Relaxed crystal structures

ZrBe2 (P6/mmm), relaxed in PBEsol:
{"group": "P6/mmm", "cell": {"a": 3.791, "c": 3.212}, "sites": [["Zr", "1a", 0, 0, 0], ["Be", "2d", "1/3", "2/3", 0.5]]}

BaBe4Si3 (P4/mmm), relaxed in r2SCAN:
{"group": "P4/mmm", "cell": {"a": 3.778, "c": 9.358}, "sites": [["Ba", "1a", 0, 0, 0], ["Si", "1b", 0, 0, 0.5], ["Si", "2h", 0.5, 0.5, 0.2209], ["Be", "4i", 0, 0.5, 0.3565]]}

ThBe2 (P6/mmm), relaxed in r2SCAN:
{"group": "P6/mmm", "cell": {"a": 3.828, "c": 4.246}, "sites": [["Th", "1a", 0, 0, 0], ["Be", "2d", "1/3", "2/3", 0.5]]}

Zr3Be4 (Immm), relaxed in r2SCAN:
{"group": "Immm", "cell": {"a": 3.296, "b": 16.93, "c": 3.795}, "sites": [["Zr", "2c", 0.5, 0.5, 0], ["Zr", "4g", 0, 0.1889, 0], ["Be", "4g", 0, 0.3683, 0], ["Be", "4h", 0, 0.4359, 0.5]]}

Zr3Be4H (Imm2), relaxed in r2SCAN:
{"group": "Imm2", "cell": {"a": 3.354, "b": 3.761, "c": 16.989}, "sites": [["Zr", "2b", 0, 0.5, 0], ["Zr", "2a", 0, 0, 0.1879], ["Zr", "2a", 0, 0, 0.8147], ["Be", "2a", 0, 0, 0.3702], ["Be", "2a", 0, 0, 0.628], ["Be", "2b", 0, 0.5, 0.4374], ["Be", "2b", 0, 0.5, 0.5646], ["H", "2b", 0, 0.5, 0.2425]]}

Hf3Be4H (Imm2), relaxed in r2SCAN:
{"group": "Imm2", "cell": {"a": 3.296, "b": 3.722, "c": 16.68}, "sites": [["Hf", "2b", 0, 0.5, 0], ["Hf", "2a", 0, 0, 0.1887], ["Hf", "2a", 0, 0, 0.8124], ["Be", "2a", 0, 0, 0.3682], ["Be", "2a", 0, 0, 0.6296], ["Be", "2b", 0, 0.5, 0.4362], ["Be", "2b", 0, 0.5, 0.5643], ["H", "2b", 0, 0.5, 0.2411]]}

Hf2ZrBe4H (Imm2), relaxed in r2SCAN:
{"group": "Imm2", "cell": {"a": 3.329, "b": 3.741, "c": 16.707}, "sites": [["Zr", "2b", 0, 0.5, 0], ["Hf", "2a", 0, 0, 0.1885], ["Hf", "2a", 0, 0, 0.8121], ["Be", "2a", 0, 0, 0.3665], ["Be", "2a", 0, 0, 0.631], ["Be", "2b", 0, 0.5, 0.4352], ["Be", "2b", 0, 0.5, 0.5652], ["H", "2b", 0, 0.5, 0.2412]]}

CaCu2Be3 (P6/mmm), relaxed in PBEsol:
{"group": "P6/mmm", "cell": {"a": 4.847, "c": 3.753}, "sites": [["Ca", "1a", 0, 0, 0], ["Cu", "2c", "1/3", "2/3", 0], ["Be", "3g", 0.5, 0, 0.5]]}
